Relaxed structures: P6/mmm BaAg5(0001) on Fm-3m Cu(111)

3 cells of BaAg5(0001) on 16 of Cu(111), with [01-10] along [10-1]; the film is strained by +0.1% and +0.1% in the plane and +0.1% along its normal. The learned potential PET-MAD placed the film on the substrate, for up to three pairs of terminations. DFT then relaxed up to 6 Å on each side of the interface, with the rest of the substrate held and the rest of the film rigid, and the same atoms of each slab alone.

The interface (45 Ag, 9 Ba and 96 Cu atoms), relaxed in r2SCAN+rVV10:
150
Lattice="10.0957 0 0 -5.0479 8.7432 0 0 0 38.4" pbc="T T F"
Cu 1.262 0.724 7.257
Cu 3.787 0.724 7.257
Cu 6.31 0.724 7.257
Cu 8.834 0.724 7.257
Cu 0.001 2.909 7.257
Cu 2.524 2.909 7.257
Cu 5.048 2.909 7.257
Cu 7.572 2.909 7.257
Cu -1.261 5.095 7.257
Cu 1.262 5.095 7.257
Cu 3.786 5.095 7.257
Cu 6.31 5.095 7.257
Cu -2.523 7.281 7.257
Cu 0.001 7.281 7.257
Cu 2.525 7.281 7.257
Cu 5.048 7.281 7.257
Cu 0 1.452 9.285
Cu 2.524 1.452 9.285
Cu 5.048 1.452 9.285
Cu 7.572 1.452 9.285
Cu -1.262 3.638 9.285
Cu 1.262 3.638 9.285
Cu 3.786 3.638 9.285
Cu 6.31 3.638 9.285
Cu -2.524 5.824 9.285
Cu 0 5.824 9.285
Cu 2.524 5.824 9.285
Cu 5.048 5.824 9.285
Cu -3.786 8.009 9.285
Cu -1.262 8.009 9.285
Cu 1.262 8.009 9.285
Cu 3.786 8.009 9.285
Cu 0.005 0.002 11.318
Cu 2.529 0.002 11.318
Cu 5.053 0.002 11.318
Cu 7.577 0.002 11.318
Cu -1.257 2.188 11.318
Cu 1.267 2.188 11.318
Cu 3.791 2.188 11.318
Cu 6.315 2.188 11.318
Cu -2.519 4.374 11.318
Cu 0.005 4.374 11.318
Cu 2.529 4.374 11.318
Cu 5.053 4.374 11.318
Cu -3.781 6.559 11.318
Cu -1.257 6.559 11.318
Cu 1.267 6.559 11.318
Cu 3.791 6.559 11.318
Cu 6.319 5.093 13.35
Cu 1.277 0.731 13.369
Cu 3.8 0.732 13.383
Cu 6.311 0.731 13.386
Cu 8.836 0.732 13.353
Cu 0.012 2.913 13.355
Cu 2.541 2.91 13.364
Cu 5.056 2.909 13.382
Cu 7.58 2.912 13.364
Cu -1.252 5.104 13.354
Cu 1.27 5.1 13.359
Cu 3.788 5.096 13.361
Cu -2.509 7.294 13.371
Cu 0.008 7.295 13.372
Cu 2.526 7.286 13.368
Cu 5.066 7.292 13.35
Cu 0.007 1.438 15.393
Cu 2.565 1.442 15.437
Cu 7.588 1.457 15.426
Cu -1.226 3.646 15.393
Cu 1.306 3.627 15.392
Cu 3.812 3.639 15.433
Cu 6.351 3.615 15.422
Cu -2.515 5.808 15.39
Cu 0.031 5.835 15.4
Cu 2.522 5.807 15.415
Cu 5.078 5.826 15.366
Cu -3.739 8.02 15.428
Cu 3.823 8.005 15.378
Cu 5.077 1.449 15.489
Cu -1.227 8.02 15.45
Cu 1.29 8.004 15.453
Cu 7.687 0.013 17.411
Cu 1.231 2.136 17.373
Cu -1.248 2.232 17.431
Cu 0.099 4.387 17.379
Cu 5.144 4.402 17.389
Cu -1.287 6.496 17.38
Cu 3.77 6.509 17.352
Cu -3.785 6.592 17.431
Cu 3.782 2.243 17.505
Cu -2.473 4.335 17.461
Cu 2.548 4.367 17.529
Cu -4.997 8.709 17.464
Cu 0.051 8.698 17.545
Cu 2.58 0.003 17.568
Cu 6.328 2.163 17.579
Cu 1.286 6.557 17.556
Ag 4.325 1.155 19.749
Ag 9.385 1.151 19.696
Ag 1.833 2.684 19.725
Ag -0.836 4.009 19.692
Ag 4.284 4.077 19.716
Ag 6.851 5.493 19.699
Ag -0.679 7.014 19.73
Ag 4.465 7.068 19.693
Ag 1.772 8.445 19.734
Ba 1.805 5.55 21.572
Ba 6.834 2.61 21.677
Ba -3.223 8.465 21.654
Ag 0.112 2.622 21.972
Ag 3.486 2.647 22.007
Ag -1.553 5.54 21.972
Ag 5.159 5.538 21.973
Ag 0.117 8.437 22.018
Ag 3.502 8.454 21.976
Ag 4.323 1.17 24.236
Ag 9.376 1.17 24.226
Ag 1.795 2.639 24.228
Ag -0.729 4.077 24.223
Ag 4.327 4.093 24.233
Ag 6.851 5.537 24.221
Ag -0.723 6.986 24.234
Ag 4.338 7.003 24.224
Ag 1.813 8.445 24.23
Ag 0.121 2.626 26.497
Ag 3.486 2.626 26.497
Ba 6.851 2.626 26.497
Ag -1.562 5.541 26.497
Ba 1.803 5.541 26.497
Ag 5.169 5.541 26.497
Ba -3.245 8.455 26.497
Ag 0.121 8.455 26.497
Ag 3.486 8.455 26.497
Ag 4.328 1.171 28.766
Ag 9.379 1.167 28.767
Ag 1.805 2.632 28.769
Ag -0.72 4.086 28.766
Ag 4.331 4.081 28.767
Ag 6.853 5.547 28.769
Ag -0.717 6.995 28.767
Ag 4.328 7 28.766
Ag 1.805 8.461 28.769
Ag 0.117 2.639 31.03
Ag 3.482 2.628 31.042
Ag -1.566 5.543 31.042
Ag 5.165 5.554 31.03
Ag 0.117 8.468 31.03
Ag 3.482 8.457 31.042
Ba 6.849 2.633 31.216
Ba 1.801 5.547 31.216
Ba -3.247 8.462 31.216

The strained slab of P6/mmm BaAg5(0001) alone (45 Ag and 9 Ba atoms), relaxed in r2SCAN+rVV10:
54
Lattice="10.0957 0 0 -5.0479 8.7432 0 0 0 25.6" pbc="T T F"
Ag 4.321 1.173 7.061
Ag 9.369 1.173 7.061
Ag 1.797 2.631 7.061
Ag -0.727 4.087 7.061
Ag 4.321 4.088 7.061
Ag 6.845 5.545 7.061
Ag -0.727 7.002 7.061
Ag 4.321 7.002 7.061
Ag 1.797 8.459 7.061
Ba 6.845 2.63 9.075
Ba 1.797 5.545 9.075
Ba -3.251 8.459 9.075
Ag 0.113 2.628 9.304
Ag 3.481 2.632 9.303
Ag -1.567 5.546 9.303
Ag 5.161 5.542 9.304
Ag 0.113 8.456 9.304
Ag 3.481 8.46 9.303
Ag 4.323 1.172 11.542
Ag 9.37 1.172 11.54
Ag 1.799 2.63 11.542
Ag -0.725 4.087 11.542
Ag 4.323 4.087 11.54
Ag 6.847 5.544 11.542
Ag -0.725 7.001 11.54
Ag 4.323 7.001 11.542
Ag 1.799 8.459 11.542
Ag 0.118 2.628 13.822
Ag 3.483 2.628 13.822
Ba 6.848 2.628 13.822
Ag -1.565 5.543 13.822
Ba 1.801 5.543 13.822
Ag 5.166 5.543 13.822
Ba -3.247 8.457 13.822
Ag 0.118 8.457 13.822
Ag 3.483 8.457 13.822
Ag 4.325 1.173 16.092
Ag 9.376 1.169 16.093
Ag 1.802 2.635 16.094
Ag -0.723 4.088 16.092
Ag 4.328 4.083 16.093
Ag 6.85 5.549 16.094
Ag -0.72 6.997 16.093
Ag 4.325 7.002 16.092
Ag 1.802 8.463 16.094
Ag 0.114 2.642 18.355
Ag 3.479 2.63 18.367
Ag -1.569 5.545 18.367
Ag 5.162 5.556 18.355
Ag 0.114 8.47 18.355
Ag 3.479 8.459 18.367
Ba 6.846 2.635 18.541
Ba 1.798 5.55 18.541
Ba -3.25 8.464 18.541

The interface (45 Ag, 9 Ba and 96 Cu atoms), relaxed in r2SCAN+rVV10:
150
Lattice="10.0957 0 0 -5.0479 8.7432 0 0 0 38.4" pbc="T T F"
Cu 1.262 0.724 7.265
Cu 3.787 0.724 7.265
Cu 6.31 0.724 7.265
Cu 8.834 0.724 7.265
Cu 0.001 2.909 7.265
Cu 2.524 2.909 7.265
Cu 5.048 2.909 7.265
Cu 7.572 2.909 7.265
Cu -1.261 5.095 7.265
Cu 1.262 5.095 7.265
Cu 3.786 5.095 7.265
Cu 6.31 5.095 7.265
Cu -2.523 7.281 7.265
Cu 0.001 7.281 7.265
Cu 2.525 7.281 7.265
Cu 5.048 7.281 7.265
Cu 0 1.452 9.293
Cu 2.524 1.452 9.293
Cu 5.048 1.452 9.293
Cu 7.572 1.452 9.293
Cu -1.262 3.638 9.293
Cu 1.262 3.638 9.293
Cu 3.786 3.638 9.293
Cu 6.31 3.638 9.293
Cu -2.524 5.824 9.293
Cu 0 5.824 9.293
Cu 2.524 5.824 9.293
Cu 5.048 5.824 9.293
Cu -3.786 8.009 9.293
Cu -1.262 8.009 9.293
Cu 1.262 8.009 9.293
Cu 3.786 8.009 9.293
Cu 0.005 0.002 11.325
Cu 2.529 0.002 11.325
Cu 5.053 0.002 11.325
Cu 7.577 0.002 11.325
Cu -1.257 2.188 11.325
Cu 1.267 2.188 11.325
Cu 3.791 2.188 11.325
Cu 6.315 2.188 11.325
Cu -2.519 4.374 11.325
Cu 0.005 4.374 11.325
Cu 2.529 4.374 11.325
Cu 5.053 4.374 11.325
Cu -3.781 6.559 11.325
Cu -1.257 6.559 11.325
Cu 1.267 6.559 11.325
Cu 3.791 6.559 11.325
Cu 1.275 0.729 13.344
Cu 8.841 0.729 13.349
Cu 5.058 7.283 13.349
Cu 3.806 0.731 13.379
Cu 6.314 0.731 13.383
Cu 0.01 2.935 13.36
Cu 2.542 2.922 13.379
Cu 5.059 2.916 13.41
Cu 7.576 2.919 13.383
Cu -1.243 5.106 13.386
Cu 1.264 5.107 13.386
Cu 3.793 5.095 13.386
Cu 6.323 5.095 13.386
Cu -2.495 7.276 13.358
Cu 0.012 7.278 13.385
Cu 2.517 7.277 13.366
Cu 0.026 1.484 15.341
Cu -3.727 7.986 15.347
Cu 7.596 1.45 15.408
Cu 2.554 1.451 15.395
Cu -1.242 3.653 15.435
Cu 1.3 3.652 15.43
Cu -2.485 5.809 15.445
Cu 2.539 5.81 15.45
Cu 5.074 5.82 15.416
Cu -1.217 8.01 15.437
Cu 1.27 8.002 15.446
Cu 3.779 7.987 15.354
Cu 5.079 1.448 15.485
Cu 3.814 3.642 15.487
Cu 6.338 3.641 15.489
Cu 0.029 5.826 15.496
Cu -5.014 8.731 17.222
Cu -1.2 2.146 17.417
Cu 1.274 2.144 17.407
Cu -3.761 6.581 17.435
Cu 3.832 6.576 17.439
Cu -2.528 8.738 17.419
Cu 2.591 8.737 17.433
Cu 3.782 2.16 17.504
Cu 6.386 2.162 17.522
Cu 0.04 4.326 17.497
Cu 5.082 4.401 17.548
Cu -1.258 6.577 17.523
Cu 1.327 6.567 17.544
Cu -2.472 4.366 17.572
Cu 2.545 4.355 17.569
Cu 0.031 8.735 17.574
Ag 1.764 2.94 19.77
Ag 8.281 2.897 19.768
Ag 3.324 5.637 19.779
Ag 6.717 5.614 19.774
Ag -1.568 8.593 19.771
Ag 1.569 8.597 19.775
Ba 5.046 8.661 20.088
Ba 5.024 2.78 20.34
Ba -0.028 5.698 20.325
Ag 2.482 1.333 22.103
Ag 7.586 1.326 22.103
Ag -0.02 2.78 22.097
Ag 5.029 5.752 22.119
Ag -2.575 7.193 22.1
Ag 2.533 7.191 22.113
Ag 2.507 4.269 22.173
Ag 7.545 4.261 22.175
Ag -0.016 8.62 22.176
Ag 1.662 2.806 24.397
Ag 8.397 2.788 24.397
Ag 3.345 5.721 24.404
Ag 6.715 5.743 24.401
Ag -1.721 8.629 24.397
Ag 1.681 8.65 24.4
Ba 5.029 2.81 24.543
Ba -0.017 5.723 24.535
Ba 5.028 8.636 24.459
Ag 2.506 1.352 26.684
Ag 7.553 1.352 26.684
Ag -0.018 2.809 26.684
Ag 2.506 4.266 26.684
Ag 7.553 4.266 26.684
Ag 5.03 5.723 26.684
Ag -2.542 7.181 26.684
Ag 2.506 7.181 26.684
Ag -0.018 8.638 26.684
Ag 1.666 2.812 28.933
Ag 8.396 2.815 28.932
Ag 3.349 5.73 28.932
Ag 6.714 5.726 28.933
Ag -1.699 8.644 28.932
Ag 1.666 8.641 28.933
Ba 5.029 2.81 29.082
Ba -0.019 5.724 29.082
Ba 5.029 8.639 29.082
Ag 2.499 1.353 31.177
Ag 7.55 1.356 31.175
Ag -0.022 2.813 31.177
Ag 2.502 4.271 31.175
Ag 7.546 4.267 31.177
Ag 5.026 5.728 31.177
Ag -2.546 7.185 31.175
Ag 2.499 7.181 31.177
Ag -0.022 8.642 31.177

The strained slab of P6/mmm BaAg5(0001) alone (45 Ag and 9 Ba atoms), relaxed in r2SCAN+rVV10:
54
Lattice="10.0957 0 0 -5.0479 8.7432 0 0 0 25.6" pbc="T T F"
Ba 5.031 2.816 7.027
Ba -0.017 5.731 7.019
Ba 5.032 8.646 7.004
Ag 1.653 2.798 7.27
Ag 8.409 2.829 7.262
Ag 6.704 5.716 7.271
Ag 3.357 5.753 7.264
Ag 1.662 8.628 7.269
Ag -1.692 8.663 7.263
Ag 2.508 1.358 9.525
Ag 7.556 1.36 9.521
Ag -0.018 2.816 9.525
Ag 2.509 4.274 9.52
Ag 7.557 4.272 9.523
Ag 5.03 5.73 9.524
Ag -2.539 7.188 9.52
Ag 2.508 7.187 9.526
Ag -0.017 8.645 9.523
Ag 1.665 2.81 11.788
Ba 5.032 2.815 11.779
Ag 8.4 2.819 11.789
Ba -0.015 5.73 11.777
Ag 3.352 5.733 11.789
Ag 6.712 5.724 11.787
Ag -1.695 8.647 11.788
Ag 1.664 8.639 11.788
Ba 5.032 8.644 11.774
Ag 2.509 1.356 14.07
Ag 7.557 1.356 14.07
Ag -0.014 2.813 14.07
Ag 2.51 4.27 14.07
Ag 7.557 4.27 14.07
Ag 5.033 5.728 14.07
Ag -2.538 7.185 14.07
Ag 2.51 7.185 14.07
Ag -0.015 8.642 14.07
Ag 1.67 2.816 16.319
Ag 8.4 2.82 16.319
Ag 3.352 5.734 16.319
Ag 6.718 5.73 16.319
Ag -1.695 8.648 16.319
Ag 1.67 8.645 16.319
Ba 5.033 2.814 16.469
Ba -0.015 5.729 16.469
Ba 5.033 8.643 16.469
Ag 2.502 1.357 18.563
Ag 7.554 1.36 18.562
Ag -0.018 2.817 18.563
Ag 2.506 4.275 18.562
Ag 7.55 4.271 18.563
Ag 5.029 5.732 18.563
Ag -2.542 7.189 18.562
Ag 2.502 7.186 18.563
Ag -0.019 8.646 18.563
